Relaxed structures: Fddd Sc2Se3(001) on Cmcm TlI(001)

2 cells of Sc2Se3(001) on 3 of TlI(001), with [1-10] along [1-10]; the film is strained by +3.7% and +2.5% in the plane and −1.2% along its normal. The learned potential PET-MAD placed the film on the substrate, for up to three pairs of terminations. DFT then relaxed up to 6 Å on each side of the interface, with the rest of the substrate held and the rest of the film rigid, and the same atoms of each slab alone.

The strained slab of Fddd Sc2Se3(001) alone (32 Sc and 48 Se atoms), relaxed in r2SCAN+rVV10:
80
Lattice="-2.2963 6.4261 0 -11.4815 -6.4261 0 0 0 34.56" pbc="T T F"
Se -11.182 -3.695 6.878
Se -9.285 -0.244 6.878
Se -2.397 -0.244 6.878
Se -6.589 2.731 6.878
Sc -11.381 1.244 7.221
Sc -4.493 1.244 7.221
Sc -10.233 -1.97 8.711
Sc -7.936 1.242 8.677
Sc -1.048 1.244 8.677
Sc -5.64 4.457 8.711
Se -7.953 -3.552 8.836
Se -12.515 -0.388 8.836
Se -5.626 -0.387 8.836
Se -3.36 2.874 8.836
Se -11.345 -3.665 10.613
Se -9.124 -0.273 10.613
Se -2.236 -0.273 10.613
Se -6.752 2.761 10.613
Sc -11.383 1.243 10.73
Sc -4.495 1.243 10.73
Se -7.916 -3.653 12.586
Se -12.558 -0.282 12.589
Se -5.669 -0.282 12.589
Sc -7.938 1.245 12.553
Sc -1.049 1.245 12.553
Se -3.323 2.773 12.586
Se -11.415 -3.612 14.435
Sc -6.79 -1.972 14.396
Se -9.05 -0.321 14.436
Se -2.161 -0.321 14.436
Se -6.823 2.814 14.435
Sc -2.198 4.454 14.396
Sc -11.381 1.242 14.479
Sc -4.492 1.242 14.479
Se -7.857 -3.571 16.288
Se -12.616 -0.366 16.288
Se -5.728 -0.366 16.288
Sc -7.939 1.246 16.316
Sc -1.05 1.246 16.316
Se -3.265 2.855 16.288
Sc -6.792 -1.968 18.24
Sc -2.199 4.458 18.24
Se -11.471 -3.577 18.267
Se -9.002 -0.356 18.268
Se -2.113 -0.356 18.268
Se -6.879 2.849 18.267
Se -7.905 -3.534 20.122
Sc -10.233 -1.97 20.075
Se -12.563 -0.399 20.119
Se -5.674 -0.399 20.119
Se -3.312 2.892 20.122
Sc -5.64 4.456 20.075
Sc -7.938 1.242 20.161
Sc -1.05 1.242 20.161
Se -11.409 -3.495 21.968
Sc -6.791 -1.967 22.002
Se -9.065 -0.44 21.968
Se -2.176 -0.44 21.968
Se -6.816 2.931 21.968
Sc -2.199 4.459 22.002
Sc -10.238 -1.968 23.836
Sc -5.645 4.458 23.836
Se -7.981 -3.488 23.946
Se -12.49 -0.445 23.942
Se -5.601 -0.445 23.942
Se -3.388 2.938 23.946
Se -11.374 -3.608 25.723
Se -9.094 -0.327 25.72
Se -2.205 -0.327 25.72
Se -6.782 2.818 25.723
Sc -6.79 -1.968 25.883
Sc -11.383 1.246 25.854
Sc -4.494 1.246 25.854
Sc -2.197 4.458 25.883
Sc -10.238 -1.963 27.321
Sc -5.645 4.463 27.321
Se -8.138 -3.449 27.682
Se -12.337 -0.482 27.684
Se -5.448 -0.481 27.684
Se -3.545 2.977 27.682
